Relaxed point defects in SrMg2P2 (P-3m1)

Each is one defect in a periodic cell, named by the atoms that it adds and removes. Nearby atoms may have rearranged, and its site needn't be the most stable one. Unless it was free, the lattice is the bulk crystal's, which may come from another functional.

One P vacancy (Mg20P19Sr10, charge +2, atomic moments summing to 0.2 μB), loosely relaxed in r2SCAN:
49
Lattice="6.4462 3.7217 7.2567 -4.2975 7.4435 7.2567 -4.2975 -7.4435 7.2567" pbc="T T T"
Mg -2.13 -1.268 4.567
Mg -0.002 2.482 4.662
P -2.141 1.248 5.286
P 2.136 1.247 5.278
Sr -2.059 -3.682 7.181
Sr 0.026 -0.015 7.262
Sr -2.154 3.727 7.261
Sr 2.146 3.717 7.255
P -2.133 -1.26 9.172
P 2.161 -1.247 9.184
P -4.29 2.474 9.176
P 0.003 2.478 9.17
P 4.314 2.483 9.171
P -2.159 6.201 9.172
P 2.158 6.218 9.164
Mg -2.144 1.242 9.948
Mg 0.005 4.955 9.939
Mg 0.024 -2.472 9.962
Mg -4.293 -2.245 10.017
Mg 2.146 1.234 9.95
Mg 4.093 4.847 10.018
Mg -4.296 4.946 9.953
Mg -1.929 8.557 10.016
Mg -6.479 -1.24 11.831
Mg -2.105 -1.239 11.822
Mg 2.163 -1.231 11.817
Mg -4.29 2.467 11.801
Mg 0.003 2.493 11.799
Mg -2.16 6.164 11.826
Mg 2.116 6.234 11.824
P -4.291 -2.494 12.539
P 0.026 -2.466 12.62
P -6.455 1.24 12.601
P -2.147 1.237 12.572
P 2.157 1.238 12.597
P -4.293 4.949 12.578
P -0.001 4.968 12.559
P 2.132 8.688 12.582
Sr -0.066 0.073 14.438
Sr -4.309 -0.002 14.476
Sr -2.125 3.732 14.488
Sr 2.121 3.725 14.482
Sr -0.008 7.414 14.506
Sr 2.165 11.071 14.452
P -4.293 2.496 16.434
P -0.001 2.471 16.446
Mg -2.152 1.235 17.215
Mg 0.008 4.969 17.209
Mg -4.287 2.52 19.087

One interstitial P atom (Mg20P21Sr10, charge +1), relaxed in r2SCAN:
51
Lattice="6.4462 3.7217 7.2567 -4.2975 7.4435 7.2567 -4.2975 -7.4435 7.2567" pbc="T T T"
Mg 2.135 1.397 2.702
P 0.018 -0.373 2.76
Mg -0.006 2.522 4.547
Mg -2.052 -1.248 4.63
P -2.15 1.254 5.309
P 2.147 1.262 5.336
Sr -2.164 3.689 7.222
Sr 2.141 3.776 7.218
Sr -2.162 -3.716 7.286
Sr -4.29 -0.02 7.254
Sr 0.015 0.019 7.282
P -4.305 -4.761 9.161
P -2.107 -1.205 9.186
P 2.18 -1.2 9.183
P -4.271 2.366 9.191
P 0.04 2.512 9.199
P 4.492 2.506 9.187
P -2.305 6.235 9.183
P 2.085 6.198 9.195
Mg 0.018 -2.465 9.948
Mg -4.289 -2.364 9.96
Mg -2.09 1.228 9.973
Mg 2.147 1.229 10.019
Mg -0.005 4.934 10.032
Mg 4.291 5.103 9.951
Mg -4.3 4.598 10.164
Mg -6.459 -1.243 11.822
Mg -2.133 -1.233 11.818
Mg 2.156 -1.214 11.816
Mg 2.12 6.206 11.834
Mg -4.284 2.337 11.912
Mg 0.009 2.493 11.85
Mg -2.255 6.204 11.888
P 0 -2.459 12.566
P -4.301 -2.448 12.607
P -6.459 1.23 12.577
P -2.113 1.222 12.603
P 2.175 1.27 12.573
P -0.034 4.981 12.597
P 2.15 8.68 12.594
P -4.298 4.805 12.722
Sr 2.146 -3.614 14.383
Sr -4.298 0.028 14.509
Sr 0.009 0.03 14.516
Sr -2.133 3.693 14.546
Sr 0.026 7.415 14.489
P -4.287 2.487 16.464
P -0.024 2.495 16.454
Mg -2.151 1.243 17.224
Mg -0.017 4.948 17.221
Mg -4.281 2.492 19.085

One interstitial P atom (Mg20P21Sr10, charge -1), loosely relaxed in r2SCAN:
51
Lattice="6.4462 3.7217 7.2567 -4.2975 7.4435 7.2567 -4.2975 -7.4435 7.2567" pbc="T T T"
Mg -2.18 -1.215 4.536
Mg 0.132 2.447 4.74
P -2.121 1.269 5.262
P 2.268 1.132 5.496
Sr -2.155 3.732 7.239
Sr -4.265 -7.414 7.304
Sr -2.246 -3.741 7.25
Sr -0.004 -0.034 7.279
Sr 2.17 3.74 7.268
P -4.862 -4.832 8.572
P -2.181 -1.178 9.131
P 0 2.48 9.141
P 2.107 -1.253 9.203
P -4.331 2.491 9.174
P 4.295 2.48 9.182
P -2.163 6.1 9.226
P 2.043 6.211 9.187
P -3.133 -4.718 9.815
Mg -4.35 -2.52 9.9
Mg -0.073 -2.523 9.921
Mg 2.141 1.23 9.924
Mg -2.176 1.27 9.895
Mg -0.02 4.931 9.942
Mg 4.208 5.001 9.893
Mg -4.338 4.954 9.967
Mg -1.648 8.351 10.133
Mg -2.237 -1.257 11.731
Mg -6.443 -1.222 11.819
Mg -4.366 2.499 11.791
Mg -0.023 2.494 11.759
Mg 2.123 6.21 11.803
Mg 2.076 -1.232 11.854
Mg -2.187 6.103 11.906
P -0.09 -2.474 12.53
P -2.237 1.287 12.482
P 2.108 1.281 12.517
P -4.344 -2.454 12.622
P -6.483 1.248 12.574
P 0.001 4.934 12.585
P -4.353 4.953 12.595
P 2.171 8.68 12.597
Sr -0.24 0.134 14.314
Sr -4.318 0.014 14.479
Sr -2.162 3.714 14.546
Sr 2.13 3.711 14.5
Sr 0.033 7.408 14.548
P -4.109 2.431 16.45
P 0.027 2.529 16.439
Mg -2.052 1.227 17.216
Mg -0.046 4.974 17.204
Mg -4.237 2.517 19.122

One interstitial P atom (Mg20P21Sr10, charge -3), loosely relaxed in r2SCAN:
51
Lattice="6.4462 3.7217 7.2567 -4.2975 7.4435 7.2567 -4.2975 -7.4435 7.2567" pbc="T T T"
Sr 0.005 -0.007 0.195
Mg 2.096 1.199 2.737
P 0.004 -0.001 3.604
Mg -2.083 -1.2 4.514
Mg 0.006 2.396 4.506
P 2.342 1.354 5.41
P -2.34 1.335 5.473
Sr -0.005 -0.002 7.065
Sr -2.139 -3.715 7.252
Sr -2.146 3.711 7.251
Sr 2.165 3.701 7.256
P -4.284 -4.752 9.035
P -1.943 6.099 9.036
P 4.103 2.365 9.101
P 2.133 -1.286 9.18
P -2.113 -1.198 9.172
P -0.024 2.443 9.17
P -4.316 2.496 9.242
P 2.218 6.205 9.22
Mg 0.003 -2.489 9.936
Mg -4.278 -2.424 9.912
Mg 2.081 1.185 9.911
Mg -2.153 1.254 9.931
Mg 0.066 4.925 9.908
Mg 4.377 4.92 10.003
Mg -4.3 5.039 10
Mg -6.436 -1.256 11.832
Mg -2.126 -1.247 11.803
Mg 2.153 -1.236 11.829
Mg 0.001 2.476 11.793
Mg -2.222 6.247 11.757
Mg -4.311 2.426 11.857
Mg 2.095 6.233 11.86
P -4.274 -2.498 12.527
P 2.154 1.257 12.543
P -0.059 4.955 12.548
P 0.023 -2.439 12.584
P -6.474 1.196 12.598
P -2.121 1.212 12.57
P 2.181 8.716 12.593
P -4.297 4.758 12.728
Sr -4.253 -0.031 14.536
Sr 0.016 0.021 14.524
Sr -2.168 3.696 14.495
Sr 2.128 3.756 14.488
Sr -0.007 7.464 14.507
P -0.022 2.51 16.448
P -4.298 2.462 16.482
Mg -2.143 1.241 17.227
Mg -0.016 4.968 17.223
Mg -4.225 2.531 19.116

One interstitial P atom (Mg20P21Sr10, charge -2, atomic moments summing to 0.5 μB), relaxed in r2SCAN:
51
Lattice="6.4462 3.7217 7.2567 -4.2975 7.4435 7.2567 -4.2975 -7.4435 7.2567" pbc="T T T"
Sr 0.013 0.003 0.133
Mg 2.082 1.191 2.662
P -0.004 -0.006 3.608
Mg -0.045 2.453 4.499
Mg -2.073 -1.194 4.591
P 2.212 1.276 5.361
P -2.341 1.349 5.47
Sr -0.007 -0.006 7.126
Sr 2.164 3.709 7.245
Sr -2.141 -3.72 7.253
Sr -2.141 3.721 7.254
P -4.288 -4.744 9.04
P -1.945 6.09 9.041
P 4.238 2.441 9.146
P 2.152 -1.26 9.185
P -2.109 -1.2 9.168
P 0.017 2.447 9.173
P -4.308 2.482 9.233
P 2.207 6.208 9.203
Mg 0.009 -2.487 9.934
Mg -4.278 -2.405 9.908
Mg 2.143 1.215 9.94
Mg -2.133 1.251 9.933
Mg 0.075 4.924 9.916
Mg -4.245 4.982 10.007
Mg 4.364 4.993 10.007
Mg -6.453 -1.255 11.833
Mg -2.125 -1.242 11.795
Mg 2.148 -1.237 11.83
Mg 0.015 2.474 11.799
Mg -2.211 6.174 11.755
Mg 2.084 6.239 11.849
Mg -4.31 2.406 11.858
P -4.277 -2.485 12.531
P 2.17 1.258 12.548
P 0.006 -2.466 12.579
P -6.479 1.198 12.598
P -2.114 1.216 12.567
P -0.049 4.955 12.561
P 2.14 8.715 12.594
P -4.294 4.746 12.726
Sr -4.264 -0.022 14.516
Sr 0.022 0.029 14.512
Sr -2.165 3.69 14.511
Sr 2.125 3.739 14.507
Sr -0.009 7.452 14.518
P -4.312 2.46 16.475
P -0.029 2.504 16.456
Mg -2.156 1.244 17.224
Mg -0.014 4.961 17.228
Mg -4.285 2.502 19.084

One interstitial Sr atom (Mg20P20Sr11, charge +2), loosely relaxed in r2SCAN:
51
Lattice="6.4462 3.7217 7.2567 -4.2975 7.4435 7.2567 -4.2975 -7.4435 7.2567" pbc="T T T"
Sr 0.005 -0.002 3.596
Mg -2.374 -1.367 4.594
Mg 0.004 2.738 4.594
P 2.166 1.242 5.247
P -2.147 1.243 5.25
Sr -2.153 -3.717 7.23
Sr -2.137 3.73 7.232
Sr 2.144 3.731 7.22
Sr 0.007 -0.015 7.304
P -2.126 -1.25 9.148
P 2.163 -1.243 9.143
P -4.293 2.373 9.116
P 0 2.47 9.137
P 2.063 6.257 9.129
P -4.287 -4.959 9.207
P 4.294 2.48 9.201
P -2.146 6.2 9.208
Mg 0.014 -2.462 9.927
Mg -4.286 -2.421 9.909
Mg -2.135 1.217 9.921
Mg 2.107 1.202 9.906
Mg -4.291 4.699 9.856
Mg 0.033 4.918 9.9
Mg 4.081 5.091 9.854
Mg 2.143 -1.266 11.779
Mg -6.451 -1.219 11.787
Mg -2.127 -1.221 11.783
Mg -4.298 2.413 11.789
Mg -0.017 2.456 11.774
Mg 2.122 6.243 11.797
Mg -1.924 6.072 11.855
P -2.147 1.247 12.546
P -4.299 4.948 12.503
P -0.008 -2.48 12.568
P -4.293 -2.379 12.583
P 2.062 1.172 12.573
P -6.456 1.252 12.558
P 0.095 4.904 12.573
P 2.157 8.686 12.57
Sr -4.293 0.026 14.46
Sr -0.023 0.023 14.484
Sr -2.101 3.707 14.494
Sr 2.142 3.667 14.506
Sr -0.001 7.429 14.495
P -4.202 2.543 16.384
P 0.008 2.471 16.424
Mg -6.211 1.364 17.112
Mg -2.121 1.261 17.187
Mg -0.015 4.94 17.177
Mg -4.242 2.518 19.052
Sr -2.136 3.732 21.662

P in place of one Sr atom (Mg20P21Sr9, charge +3), loosely relaxed in r2SCAN:
50
Lattice="6.4462 3.7217 7.2567 -4.2975 7.4435 7.2567 -4.2975 -7.4435 7.2567" pbc="T T T"
Mg 1.981 1.111 2.572
Mg 0.006 2.474 4.549
Mg -2.168 -1.246 4.56
P -2.124 1.246 5.373
P 2.086 1.186 5.35
Sr -2.192 -3.722 7.314
Sr -4.262 0.008 7.293
Sr 0.002 0.005 7.262
Sr 2.175 3.629 7.352
Sr -2.113 3.718 7.354
P -4.293 -4.918 9.207
P 2.149 -1.246 9.233
P 0.002 2.481 9.238
P 4.248 2.456 9.226
P -2.115 6.126 9.219
P 2.182 6.208 9.248
P -2.091 -1.261 9.278
P -4.316 2.473 9.255
Mg 0.047 -2.543 9.862
Mg 4.424 4.898 9.881
Mg -4.323 5.082 9.878
Mg -4.234 -2.541 9.962
Mg -2.098 1.238 9.957
Mg 2.141 1.291 9.983
Mg -0.025 4.952 9.996
Mg -4.027 2.669 11.745
Mg -6.271 -1.366 11.768
Mg -2.336 -1.122 11.793
Mg 2.122 -1.063 11.758
Mg 2.191 5.878 11.752
Mg -2.146 6.171 11.817
Mg 0.01 2.498 11.865
P 0.284 -2.714 12.644
P -4.323 4.959 12.635
P -4.225 -2.506 12.662
P -6.824 1.006 12.71
P -2.15 1.223 12.654
P 2.129 1.259 12.655
P 0.016 4.983 12.664
P 2.129 9.029 12.653
Sr -2.148 3.729 14.519
Sr -4.324 -0.076 14.631
Sr 0.059 -0.008 14.615
Sr -0.05 7.498 14.582
P -4.336 2.434 16.434
P 0.03 2.474 16.498
Mg -2.149 1.266 17.124
Mg -0.024 4.944 17.14
Mg -4.534 2.321 18.945
P -2.193 3.677 20.251

P in place of one Sr atom (Mg20P21Sr9, charge -3), relaxed in r2SCAN:
50
Lattice="6.4462 3.7217 7.2567 -4.2975 7.4435 7.2567 -4.2975 -7.4435 7.2567" pbc="T T T"
Mg 2.162 1.278 2.716
Mg -2.156 -1.294 4.589
Mg 0.01 2.549 4.59
P -2.079 1.171 5.343
P 2.194 1.304 5.36
Sr -2.237 3.838 7.199
Sr -2.177 -3.753 7.27
Sr -4.304 0.001 7.285
Sr 0.025 0.023 7.253
Sr 2.238 3.717 7.273
P -4.269 2.538 9.139
P 2.193 6.136 9.143
P -2.203 -1.202 9.172
P 2.133 -1.235 9.206
P -0.007 2.466 9.207
P -4.267 -4.867 9.268
P 4.157 2.455 9.326
P -1.996 6.263 9.326
Mg -4.268 5.176 9.682
Mg -2.164 1.275 9.93
Mg 4.446 4.893 9.882
Mg -4.387 -2.427 10.011
Mg -0.051 -2.434 9.969
Mg 2.114 1.198 10.021
Mg 0.009 4.934 9.964
Mg 2.213 5.88 11.742
Mg -2.221 -1.185 11.814
Mg -0.027 2.444 11.85
Mg -4.27 2.627 11.75
Mg -2.076 6.238 11.845
Mg 2.134 -1.321 11.909
Mg -6.663 -1.128 11.984
P 2.11 8.259 12.225
P -0.111 -2.374 12.521
P -6.351 1.391 12.504
P -4.371 -2.412 12.618
P -2.192 1.273 12.592
P 0.021 4.874 12.62
P -4.251 5.031 12.58
P 2.115 1.204 12.658
P 2.181 9.708 13.877
Sr 0.024 -0.066 14.529
Sr -4.441 0.037 14.503
Sr -2.157 3.772 14.526
Sr 0.112 7.563 14.481
P -4.293 2.541 16.451
P -0.042 2.547 16.466
Mg -2.168 1.2 17.053
Mg 0.031 5.038 17.209
Mg -4.131 2.565 19.227

P in place of one Sr atom (Mg20P21Sr9, charge +2, atomic moments summing to 0.5 μB), relaxed in r2SCAN:
50
Lattice="6.4462 3.7217 7.2567 -4.2975 7.4435 7.2567 -4.2975 -7.4435 7.2567" pbc="T T T"
Mg 1.996 1.122 2.595
Mg -2.174 -1.253 4.56
Mg 0.005 2.481 4.558
P 2.101 1.194 5.342
P -2.132 1.242 5.369
Sr -2.207 -3.742 7.306
Sr -4.275 -0.004 7.303
Sr 0.005 0.003 7.27
Sr -2.125 3.736 7.34
Sr 2.177 3.651 7.337
P -4.296 -4.92 9.222
P 2.152 -1.242 9.207
P -4.315 2.474 9.243
P -0.006 2.477 9.228
P 4.244 2.452 9.231
P -2.11 6.13 9.231
P 2.179 6.205 9.236
P -2.092 -1.265 9.262
Mg 0.052 -2.545 9.887
Mg 4.417 4.897 9.889
Mg -4.32 5.073 9.89
Mg -4.24 -2.53 9.961
Mg -2.113 1.23 9.957
Mg 2.135 1.277 9.974
Mg -0.014 4.948 9.988
Mg 2.124 -1.099 11.75
Mg -6.3 -1.332 11.757
Mg -2.277 -1.16 11.798
Mg -4.093 2.625 11.752
Mg 2.19 5.934 11.753
Mg -2.142 6.171 11.82
Mg 0.008 2.493 11.854
P 0.26 -2.689 12.621
P -4.236 -2.494 12.643
P -2.154 1.221 12.637
P 2.125 1.249 12.637
P -4.325 4.952 12.626
P 0.023 4.981 12.649
P 2.135 9.028 12.629
P -6.781 1.039 12.663
Sr -2.146 3.728 14.523
Sr -4.339 -0.074 14.608
Sr 0.063 -0.032 14.599
Sr -0.027 7.495 14.573
P -4.335 2.431 16.418
P 0.027 2.463 16.469
Mg -2.149 1.266 17.15
Mg -0.03 4.934 17.163
Mg -4.491 2.355 18.953
P -2.178 3.696 20.485

P in place of one Sr atom (Mg20P21Sr9, charge -2, atomic moments summing to 0.4 μB), loosely relaxed in r2SCAN:
50
Lattice="6.4462 3.7217 7.2567 -4.2975 7.4435 7.2567 -4.2975 -7.4435 7.2567" pbc="T T T"
Mg 2.109 1.246 2.662
Mg -2.161 -1.274 4.568
Mg 0.004 2.54 4.572
P -2.109 1.21 5.34
P 2.17 1.28 5.334
Sr -2.186 -3.758 7.247
Sr 0.026 0.017 7.241
Sr 2.202 3.711 7.27
Sr -2.154 3.762 7.272
P -4.268 2.502 9.146
P -2.185 -1.207 9.163
P 2.137 -1.247 9.194
P -0.005 2.469 9.215
P 2.192 6.192 9.179
P -4.281 -4.873 9.25
P 4.159 2.469 9.284
P -2.004 6.231 9.285
Mg -4.282 5.116 9.693
Mg -2.156 1.255 9.95
Mg 4.418 4.913 9.891
Mg -4.353 -2.438 9.986
Mg -0.042 -2.435 9.953
Mg 2.112 1.193 10.005
Mg 0.034 4.941 9.972
Mg -2.197 -1.207 11.81
Mg -4.275 2.589 11.756
Mg 2.194 6.018 11.778
Mg -2.111 6.222 11.828
Mg 2.137 -1.332 11.896
Mg -6.559 -1.121 11.916
Mg -0.015 2.462 11.854
P 2.098 8.484 12.366
P -0.09 -2.43 12.529
P -6.365 1.352 12.504
P -4.359 -2.423 12.612
P 2.125 1.206 12.628
P -2.172 1.261 12.592
P 0.019 4.927 12.616
P -4.275 5.017 12.56
P 2.281 9.714 14.165
Sr -4.411 0.039 14.502
Sr 0.042 -0.041 14.515
Sr 2.137 3.71 14.524
Sr -2.158 3.756 14.506
Sr 0.067 7.525 14.529
P -4.313 2.52 16.434
P -0.023 2.532 16.45
Mg -2.155 1.258 17.082
Mg 0.03 5.022 17.203
Mg -4.29 2.56 19.09

P in place of one Mg atom (Mg19P21Sr10, charge +1), relaxed in r2SCAN:
50
Lattice="6.4462 3.7217 7.2567 -4.2975 7.4435 7.2567 -4.2975 -7.4435 7.2567" pbc="T T T"
Mg 2.161 1.232 2.656
Mg -2.123 -1.254 4.548
P -0.004 2.495 4.539
P -2.054 1.292 5.286
P 2.044 1.305 5.274
Sr -2.124 -3.714 7.243
Sr 0.012 -0.006 7.289
Sr -2.149 3.718 7.294
Sr 2.151 3.717 7.28
P -4.293 -4.962 9.179
P -2.142 -1.242 9.176
P 2.16 -1.24 9.193
P -4.293 2.471 9.186
P 0.003 2.477 9.195
P 4.302 2.48 9.185
P -2.145 6.198 9.183
P 2.153 6.195 9.177
Mg -4.293 -2.469 9.914
Mg 0.017 -2.478 9.949
Mg 4.295 4.954 9.922
Mg -2.143 1.234 9.961
Mg 2.153 1.239 9.965
Mg -4.295 4.948 9.951
Mg 0.003 4.956 9.956
Mg -6.479 -1.261 11.798
Mg -2.121 -1.255 11.795
Mg 2.157 -1.239 11.833
Mg -4.298 2.47 11.822
Mg -0.004 2.479 11.825
Mg -2.167 6.192 11.799
Mg 2.141 6.227 11.792
P -4.299 -2.587 12.533
P -0.001 -2.482 12.585
P -6.439 1.207 12.594
P -2.159 1.216 12.585
P 2.166 1.265 12.593
P -4.291 4.962 12.582
P -0.004 4.981 12.586
P 2.123 8.668 12.581
Sr -4.295 0.013 14.534
Sr -0.012 0.011 14.501
Sr -2.143 3.72 14.511
Sr 2.121 3.712 14.541
Sr 2.15 11.148 14.501
Sr 0.013 7.43 14.551
P -4.297 2.479 16.439
P 0.001 2.476 16.441
Mg -2.157 1.234 17.195
Mg 0.002 4.953 17.216
Mg -4.303 2.509 19.052

P in place of one Mg atom (Mg19P21Sr10, charge +2, atomic moments summing to 0.4 μB), relaxed in r2SCAN:
50
Lattice="6.4462 3.7217 7.2567 -4.2975 7.4435 7.2567 -4.2975 -7.4435 7.2567" pbc="T T T"
Mg -2.099 -1.259 4.541
P -0.006 2.491 4.491
P -1.955 1.358 5.223
P 1.951 1.357 5.222
Sr -2.112 -3.698 7.239
Sr 0.012 -0.012 7.308
Sr -2.161 3.709 7.313
Sr 2.156 3.713 7.29
P -2.137 -1.241 9.175
P 2.163 -1.236 9.199
P -4.294 2.466 9.19
P 0.005 2.477 9.197
P 4.301 2.468 9.182
P -2.144 6.193 9.173
P 2.145 6.199 9.168
P -4.295 -4.962 9.384
Mg -4.295 -2.414 9.892
Mg 4.244 4.925 9.894
Mg -2.089 8.648 9.893
Mg 0.031 -2.47 9.953
Mg -2.142 1.233 9.966
Mg 2.151 1.24 9.975
Mg -4.292 4.938 9.956
Mg 0.003 4.951 9.959
Mg -6.51 -1.275 11.788
Mg -2.102 -1.272 11.787
Mg 2.168 -1.232 11.837
Mg -4.295 2.462 11.827
Mg -0.007 2.479 11.826
Mg -2.178 6.185 11.787
Mg 2.139 6.254 11.78
P -4.309 -2.712 12.477
P 0.011 -2.473 12.606
P -6.436 1.194 12.61
P -2.163 1.196 12.59
P 2.175 1.28 12.611
P -4.287 4.959 12.588
P 0.01 4.992 12.584
P 2.095 8.674 12.588
Sr -4.291 0.016 14.532
Sr -0.025 0.015 14.494
Sr -2.14 3.73 14.502
Sr 2.129 3.723 14.544
Sr 2.141 11.132 14.5
Sr 0.018 7.413 14.568
P -4.294 2.488 16.433
P -0.004 2.48 16.437
Mg -2.168 1.241 17.193
Mg 0 4.954 17.226
Mg -4.314 2.537 19.045

Sr in place of one P atom (Mg20P19Sr11, charge +1, atomic moments summing to 0.6 μB), relaxed in r2SCAN:
50
Lattice="6.4462 3.7217 7.2567 -4.2975 7.4435 7.2567 -4.2975 -7.4435 7.2567" pbc="T T T"
Mg 2.179 1.24 2.661
Mg 0 2.487 4.47
Mg -2.145 -1.244 4.577
P -2.131 1.228 5.301
P 2.148 1.266 5.302
Sr 0.023 0.07 7.248
Sr -1.748 -3.465 7.3
Sr -4.28 -0.033 7.287
Sr -2.112 3.652 7.257
Sr 2.166 3.735 7.274
Sr -4.305 6.969 7.28
Sr -4.301 -4.962 7.483
P -2.077 -1.186 9.246
P 2.156 -1.231 9.17
P 4.28 2.405 9.233
P -4.315 2.461 9.215
P 0.02 2.475 9.227
P -2.145 6.137 9.205
P 2.084 6.213 9.21
Mg -4.275 -2.439 9.926
Mg 4.265 4.93 9.906
Mg 0.04 -2.448 10.026
Mg 2.143 1.233 9.97
Mg -2.15 1.27 9.971
Mg -4.284 4.915 9.989
Mg -0.009 4.937 9.975
Mg 2.161 -1.223 11.699
Mg -6.445 -1.25 11.84
Mg -2.161 -1.226 11.847
Mg -4.349 2.495 11.833
Mg -0.004 2.479 11.839
Mg 2.146 6.143 11.821
Mg -2.107 6.227 11.808
P -4.298 -2.49 12.575
P -2.234 1.283 12.575
P 0.006 4.937 12.612
P -4.237 5.007 12.571
P 2.149 8.597 12.578
P 0.065 -2.428 12.694
P 2.144 1.173 12.689
P -6.526 1.274 12.689
Sr -0.414 0.238 14.54
Sr -2.13 3.757 14.535
Sr -0.006 7.402 14.517
Sr -4.378 0.019 14.554
P -4.236 2.527 16.5
P -0.03 2.522 16.502
Mg -0.009 4.965 17.229
Mg -2.168 1.24 17.269
Mg -4.299 2.491 19.101

Sr in place of one P atom (Mg20P19Sr11, charge +3), loosely relaxed in r2SCAN:
50
Lattice="6.4462 3.7217 7.2567 -4.2975 7.4435 7.2567 -4.2975 -7.4435 7.2567" pbc="T T T"
Mg 0.008 2.486 4.535
Mg -2.127 -1.251 4.599
P -2.123 1.219 5.348
P 2.163 1.27 5.344
Sr -1.641 -3.43 7.219
Sr -4.286 -0.012 7.291
Sr 0.054 0.069 7.275
Sr -2.093 3.638 7.285
Sr 2.148 3.723 7.299
Sr -4.314 -4.95 7.473
P 2.158 -1.243 9.2
P -4.317 2.477 9.213
P 0.013 2.465 9.238
P 4.307 2.454 9.233
P -2.145 6.197 9.196
P 2.155 6.207 9.195
P -2.11 -1.248 9.255
Mg 0.036 -2.455 10.043
Mg 2.152 1.246 9.974
Mg -2.166 1.256 9.964
Mg -4.265 4.939 9.993
Mg 0.01 4.944 9.962
Mg 4.192 4.882 10.048
Mg -4.282 -2.338 10.076
Mg -2.03 8.635 10.05
Mg 2.17 -1.218 11.711
Mg -4.352 2.513 11.812
Mg -0.01 2.487 11.826
Mg 2.145 6.133 11.833
Mg -2.082 6.223 11.823
Mg -6.459 -1.256 11.863
Mg -2.146 -1.23 11.877
P -4.296 -2.486 12.625
P -2.26 1.294 12.55
P 0.015 4.937 12.6
P -4.204 5.027 12.553
P 2.146 8.57 12.561
P 2.153 1.161 12.74
P -6.534 1.289 12.744
P 0.089 -2.424 12.756
Sr -0.487 0.294 14.458
Sr -2.117 3.79 14.526
Sr -0.026 7.375 14.54
Sr 2.143 10.615 14.487
Sr -4.366 0.005 14.551
P -4.275 2.516 16.501
P -0.001 2.485 16.506
Mg 0.007 4.961 17.229
Mg -2.169 1.218 17.269
Mg -4.289 2.498 19.125

Sr in place of one P atom (Mg20P19Sr11, charge +5), loosely relaxed in r2SCAN:
50
Lattice="6.4462 3.7217 7.2567 -4.2975 7.4435 7.2567 -4.2975 -7.4435 7.2567" pbc="T T T"
Mg -2.154 -1.315 4.514
P 2.064 1.261 5.153
P -2.275 1.177 5.295
Mg -0.19 2.401 5.276
Sr -2.025 -3.718 6.912
Sr -0.004 -0.153 7.273
Sr -2.323 3.672 7.312
Sr 2.205 3.743 7.264
P 0.016 2.448 9.007
P 2.135 -1.252 9.12
P 4.311 2.457 9.132
P -2.199 6.065 9.114
P 2.107 6.231 9.131
P -2.122 -1.268 9.191
P -4.342 2.291 9.163
Mg 2.131 1.21 9.873
Mg -2.061 1.268 9.857
Mg -4.368 4.841 9.917
Mg -0.026 4.879 9.855
Mg 0.115 -2.44 9.954
Mg 3.887 4.741 10.062
Mg -1.399 8.111 10.104
Sr -2.915 -3.881 10.217
Mg -4.33 -0.8 10.353
Mg -4.313 2.406 11.732
Mg -0.006 2.461 11.713
Mg -6.623 -1.392 11.821
Mg 2.17 -1.251 11.771
Mg -2.25 6.03 11.784
Mg 2.018 6.209 11.791
Mg -1.94 -1.189 11.888
P -4.277 -2.473 12.483
P -6.458 1.138 12.529
P -2.173 1.221 12.499
P 2.126 1.189 12.528
P -4.329 4.887 12.51
P -0.066 4.919 12.49
P 0.058 -2.489 12.61
P 2.04 8.619 12.575
Sr -4.333 -0.056 14.387
Sr -0.093 0.11 14.431
Sr 2.051 3.639 14.374
Sr -2.151 3.694 14.444
Sr 2.165 11 14.441
Sr -0.084 7.363 14.463
P -4.391 2.525 16.424
P -0.044 2.451 16.434
Mg -2.198 1.232 17.181
Mg -0.134 4.931 17.15
Mg -4.265 2.539 19.129

Sr in place of one P atom (Mg20P19Sr11, charge -1), loosely relaxed in r2SCAN:
50
Lattice="6.4462 3.7217 7.2567 -4.2975 7.4435 7.2567 -4.2975 -7.4435 7.2567" pbc="T T T"
Mg 2.137 1.261 2.587
Mg -0.001 2.494 4.423
Mg -2.149 -1.244 4.582
P -2.128 1.234 5.291
P 2.136 1.264 5.293
Sr 0.01 0.073 7.245
Sr -4.276 -0.077 7.293
Sr -2.108 3.671 7.255
Sr 2.204 3.761 7.277
Sr -4.294 7.045 7.343
Sr -4.297 -4.956 7.393
Sr -1.815 -3.49 7.378
P 2.164 -1.219 9.15
P -4.316 2.444 9.222
P 4.278 2.371 9.248
P 0.025 2.487 9.228
P -2.154 6.091 9.232
P 2.043 6.221 9.234
P -2.042 -1.146 9.259
Mg 4.3 4.948 9.822
Mg -4.263 -2.476 9.851
Mg 0.056 -2.444 10.02
Mg 2.144 1.234 9.962
Mg -2.138 1.286 9.984
Mg -4.295 4.89 9.995
Mg -0.016 4.933 9.99
Mg 2.162 -1.225 11.679
Mg -6.442 -1.252 11.849
Mg 2.15 6.149 11.825
Mg -2.123 6.225 11.814
Mg -2.164 -1.221 11.851
Mg -4.351 2.485 11.856
Mg -0.005 2.471 11.861
P -4.292 -2.497 12.568
P -2.225 1.275 12.593
P 0.007 4.938 12.628
P -4.25 4.991 12.59
P 2.15 8.606 12.597
P 0.063 -2.427 12.651
P 2.141 1.176 12.659
P -6.525 1.264 12.659
Sr -2.135 3.725 14.55
Sr 0.003 7.431 14.511
Sr -4.398 0.033 14.562
Sr -0.35 0.199 14.61
P -4.215 2.542 16.52
P -0.056 2.534 16.52
Mg -0.015 4.959 17.231
Mg -2.172 1.25 17.279
Mg -4.301 2.489 19.104
